Relaxed structures from a DFT study of C on O's site next to Mg on Al's site in Al2O3 (R-3c)

They can include metastable forms, forms that only their symmetry keeps from distorting, and reference structures, such as a clean host or a free molecule. Many lattices were held, and may come from another functional. Learned potentials proposed many of the starting structures, and made any amorphous part.

A supercell with the defect (31 Al, 1 C, 1 Mg and 47 O atoms, charge +1), relaxed in r2SCAN:
80
Lattice="4.7596 8.2438 0 9.5191 0 0 4.7596 -2.7479 -8.6642" pbc="T T T"
Al 9.529 0.036 -8.428
Al 14.139 -0.027 -8.394
Al 16.652 4.112 -8.407
Al 11.962 4.002 -8.342
O 5.685 -1.364 -7.631
O 10.404 -1.37 -7.564
O 7.868 -0.107 -7.594
O 15.022 1.429 -7.637
O 10.25 1.509 -7.557
O 8.072 2.747 -7.567
O 10.269 4.04 -7.618
O 14.994 3.982 -7.597
O 12.601 5.581 -7.632
O 12.563 -0.119 -7.496
O 12.833 2.695 -7.521
O 17.348 5.588 -7.538
Al 7.123 1.378 -6.757
Al 14.272 5.473 -6.751
Al 11.873 1.359 -6.66
Al 9.507 5.497 -6.749
Al 7.107 -1.375 -6.265
Al 14.276 2.733 -6.256
Al 11.899 -1.378 -6.215
Al 9.523 2.746 -6.233
O 8.758 -1.516 -5.462
O 6.405 2.628 -5.458
O 13.555 4.244 -5.453
O 10.982 5.498 -5.465
O 4.053 -1.498 -5.425
O 6.432 0.114 -5.426
O 8.638 1.373 -5.358
O 13.384 1.354 -5.398
O 11.17 2.618 -5.364
O 8.799 4.227 -5.414
O 15.724 5.503 -5.401
O 11.154 0.128 -5.332
Al 9.473 -0.097 -4.65
Al 4.798 -0.031 -4.573
Al 7.131 4.119 -4.574
Al 11.912 4.146 -4.605
Al 7.117 1.398 -4.103
Al 9.545 5.488 -4.101
Al 14.286 5.5 -4.092
Al 12.065 1.401 -4.016
O 3.402 -0.074 -3.282
O 8.084 0.051 -3.252
O 7.716 2.889 -3.291
O 12.765 2.958 -3.315
O 10.529 4.179 -3.301
O 12.662 5.444 -3.268
O 10.289 6.971 -3.26
O 14.988 7.06 -3.278
O 5.499 1.258 -3.244
O 5.675 4.186 -3.221
O 7.888 5.386 -3.246
Mg 9.392 2.828 -2.458
Al 7.145 6.871 -2.466
C 10.881 1.314 -2.393
Al 4.811 2.767 -2.402
Al 11.889 6.859 -2.403
Al 11.946 4.138 -2.03
Al 4.766 -0.009 -1.932
Al 9.329 0.076 -1.871
Al 7.132 4.149 -1.921
O 1.642 0.161 -1.395
O 11.076 2.507 -1.355
O 6.395 -0.137 -1.073
O 4.059 1.487 -1.087
O 6.205 2.783 -1.053
O 4.021 4.025 -1.07
O 11.186 5.567 -1.094
O 6.398 5.705 -1.084
O 8.559 6.88 -1.058
O 13.338 6.882 -1.066
O 8.746 4.033 -1.009
O 8.671 1.479 -0.947
Al 9.545 5.473 -0.254
Al 2.466 1.38 -0.177
Al 7.055 1.36 -0.188
Al 4.748 5.514 -0.232

A supercell with the defect (31 Al, 1 C, 1 Mg and 47 O atoms, charge +1), relaxed in HSE06:
80
Lattice="4.7596 8.2438 0 9.5191 0 0 4.7596 -2.7479 -8.6642" pbc="T T T"
Al 9.53 0.038 -8.427
Al 14.134 -0.028 -8.39
Al 16.652 4.112 -8.406
Al 11.963 4 -8.338
O 5.686 -1.363 -7.632
O 10.404 -1.371 -7.565
O 7.869 -0.106 -7.594
O 15.021 1.427 -7.638
O 10.249 1.51 -7.556
O 8.072 2.748 -7.567
O 10.269 4.04 -7.618
O 14.994 3.981 -7.597
O 12.601 5.579 -7.631
O 12.56 -0.119 -7.493
O 12.834 2.692 -7.52
O 17.348 5.588 -7.537
Al 7.122 1.379 -6.758
Al 9.508 5.497 -6.75
Al 14.273 5.473 -6.752
Al 11.871 1.359 -6.656
Al 7.107 -1.374 -6.262
Al 14.273 2.732 -6.254
Al 11.899 -1.378 -6.213
Al 9.522 2.745 -6.231
O 8.758 -1.515 -5.462
O 6.403 2.627 -5.458
O 13.555 4.245 -5.454
O 10.981 5.499 -5.465
O 4.054 -1.499 -5.425
O 6.431 0.115 -5.427
O 8.637 1.373 -5.358
O 13.381 1.354 -5.395
O 11.168 2.619 -5.363
O 8.799 4.227 -5.413
O 15.724 5.503 -5.4
O 11.153 0.127 -5.331
Al 9.473 -0.096 -4.651
Al 4.797 -0.03 -4.573
Al 7.13 4.118 -4.575
Al 11.911 4.146 -4.608
Al 7.115 1.398 -4.103
Al 9.545 5.49 -4.1
Al 14.287 5.501 -4.09
Al 12.062 1.401 -4.006
O 3.403 -0.076 -3.281
O 8.083 0.053 -3.252
O 7.713 2.889 -3.293
O 12.767 2.961 -3.315
O 10.532 4.181 -3.302
O 12.663 5.445 -3.268
O 10.289 6.972 -3.26
O 14.987 7.06 -3.278
O 5.498 1.258 -3.244
O 5.675 4.187 -3.221
O 7.889 5.385 -3.245
Mg 9.392 2.825 -2.467
Al 7.144 6.871 -2.468
C 10.888 1.318 -2.375
Al 4.813 2.767 -2.403
Al 11.889 6.859 -2.404
Al 11.95 4.139 -2.033
Al 4.765 -0.01 -1.93
Al 9.328 0.079 -1.873
Al 7.132 4.15 -1.919
O 1.644 0.173 -1.405
O 11.081 2.49 -1.37
O 6.395 -0.138 -1.073
O 4.061 1.487 -1.085
O 6.205 2.784 -1.053
O 4.022 4.025 -1.07
O 11.187 5.566 -1.094
O 6.398 5.707 -1.082
O 8.558 6.879 -1.057
O 13.339 6.884 -1.067
O 8.748 4.032 -1.01
O 8.67 1.479 -0.944
Al 9.547 5.472 -0.256
Al 2.47 1.379 -0.173
Al 7.053 1.358 -0.188
Al 4.747 5.515 -0.233

A supercell with the defect (31 Al, 1 C, 1 Mg and 47 O atoms, charge +1), relaxed in PBEsol:
80
Lattice="4.7596 8.2438 0 9.5191 0 0 4.7596 -2.7479 -8.6642" pbc="T T T"
Al 9.531 0.036 -8.424
Al 14.144 -0.027 -8.4
Al 16.651 4.11 -8.406
Al 11.96 4.006 -8.342
O 5.689 -1.364 -7.632
O 10.406 -1.368 -7.561
O 7.872 -0.107 -7.589
O 15.024 1.429 -7.639
O 10.25 1.512 -7.558
O 8.074 2.748 -7.566
O 10.267 4.041 -7.618
O 14.993 3.981 -7.597
O 12.603 5.581 -7.625
O 12.563 -0.12 -7.5
O 12.836 2.692 -7.526
O 17.345 5.59 -7.538
Al 7.126 1.38 -6.757
Al 9.505 5.5 -6.753
Al 14.274 5.473 -6.751
Al 11.875 1.359 -6.663
Al 7.109 -1.375 -6.257
Al 14.275 2.732 -6.256
Al 11.897 -1.375 -6.213
Al 9.524 2.75 -6.233
O 8.76 -1.515 -5.457
O 6.404 2.629 -5.457
O 13.557 4.245 -5.454
O 10.978 5.497 -5.463
O 4.054 -1.499 -5.427
O 6.431 0.118 -5.426
O 8.635 1.379 -5.357
O 13.381 1.354 -5.401
O 11.169 2.618 -5.363
O 8.797 4.23 -5.414
O 15.722 5.506 -5.399
O 11.155 0.131 -5.329
Al 9.473 -0.087 -4.645
Al 4.795 -0.03 -4.577
Al 7.128 4.12 -4.576
Al 11.913 4.146 -4.607
Al 7.111 1.397 -4.102
Al 9.544 5.487 -4.099
Al 14.284 5.504 -4.089
Al 12.055 1.401 -4.01
O 3.4 -0.077 -3.285
O 8.078 0.05 -3.256
O 7.707 2.888 -3.289
O 12.765 2.962 -3.318
O 10.527 4.173 -3.299
O 12.658 5.443 -3.269
O 10.285 6.972 -3.261
O 14.984 7.065 -3.268
O 5.493 1.256 -3.244
O 5.674 4.19 -3.219
O 7.888 5.383 -3.247
Mg 9.39 2.811 -2.478
Al 7.145 6.869 -2.468
C 10.895 1.314 -2.374
Al 4.811 2.768 -2.403
Al 11.888 6.86 -2.405
Al 11.944 4.135 -2.028
Al 4.764 -0.01 -1.931
Al 9.334 0.07 -1.876
Al 7.134 4.149 -1.917
O 1.652 0.162 -1.396
O 11.075 2.492 -1.362
O 6.396 -0.139 -1.074
O 4.061 1.488 -1.084
O 6.206 2.784 -1.052
O 4.019 4.021 -1.069
O 11.187 5.566 -1.093
O 6.398 5.706 -1.085
O 8.557 6.881 -1.059
O 13.337 6.879 -1.067
O 8.675 1.477 -0.953
O 8.752 4.027 -1.016
Al 9.543 5.473 -0.258
Al 2.471 1.378 -0.168
Al 7.057 1.359 -0.19
Al 4.747 5.512 -0.235

A supercell with the defect (31 Al, 1 C, 1 Mg and 47 O atoms, charge +1), relaxed in RPBE:
80
Lattice="4.7596 8.2438 0 9.5191 0 0 4.7596 -2.7479 -8.6642" pbc="T T T"
Al 9.531 0.037 -8.424
Al 14.146 -0.027 -8.405
Al 16.651 4.11 -8.406
Al 11.96 4.008 -8.345
O 5.685 -1.364 -7.633
O 10.402 -1.367 -7.56
O 7.873 -0.102 -7.589
O 15.026 1.425 -7.641
O 10.252 1.509 -7.557
O 8.071 2.748 -7.565
O 10.27 4.046 -7.621
O 14.995 3.985 -7.598
O 12.605 5.579 -7.627
O 12.566 -0.116 -7.5
O 12.83 2.693 -7.527
O 17.347 5.586 -7.539
Al 7.124 1.381 -6.758
Al 9.506 5.501 -6.754
Al 14.274 5.474 -6.751
Al 11.875 1.36 -6.663
Al 7.109 -1.374 -6.259
Al 14.275 2.732 -6.258
Al 11.898 -1.374 -6.212
Al 9.524 2.75 -6.232
O 8.758 -1.511 -5.457
O 6.402 2.632 -5.459
O 13.554 4.242 -5.454
O 10.983 5.497 -5.464
O 4.053 -1.495 -5.428
O 6.431 0.115 -5.426
O 8.643 1.381 -5.351
O 13.385 1.354 -5.402
O 11.165 2.619 -5.358
O 8.795 4.226 -5.414
O 15.726 5.506 -5.399
O 11.154 0.128 -5.326
Al 9.474 -0.087 -4.642
Al 4.796 -0.029 -4.578
Al 7.128 4.12 -4.576
Al 11.912 4.146 -4.606
Al 7.112 1.397 -4.103
Al 9.544 5.486 -4.099
Al 14.284 5.504 -4.09
Al 12.055 1.399 -4.011
O 3.396 -0.078 -3.285
O 8.078 0.052 -3.253
O 7.709 2.885 -3.29
O 12.766 2.957 -3.317
O 10.523 4.171 -3.299
O 12.66 5.446 -3.269
O 10.288 6.969 -3.261
O 14.987 7.061 -3.268
O 5.496 1.26 -3.244
O 5.67 4.19 -3.219
O 7.891 5.385 -3.247
Mg 9.391 2.806 -2.483
Al 7.145 6.866 -2.468
C 10.888 1.308 -2.385
Al 4.812 2.767 -2.402
Al 11.889 6.86 -2.404
Al 11.942 4.135 -2.026
Al 4.765 -0.01 -1.931
Al 9.333 0.07 -1.874
Al 7.135 4.148 -1.917
O 1.648 0.154 -1.384
O 11.074 2.504 -1.35
O 6.394 -0.136 -1.074
O 4.06 1.484 -1.084
O 6.209 2.784 -1.051
O 4.016 4.025 -1.068
O 11.185 5.563 -1.093
O 6.396 5.7 -1.086
O 8.562 6.879 -1.061
O 13.342 6.879 -1.067
O 8.671 1.476 -0.956
O 8.751 4.031 -1.019
Al 9.543 5.473 -0.26
Al 2.469 1.38 -0.17
Al 7.056 1.359 -0.19
Al 4.748 5.511 -0.235
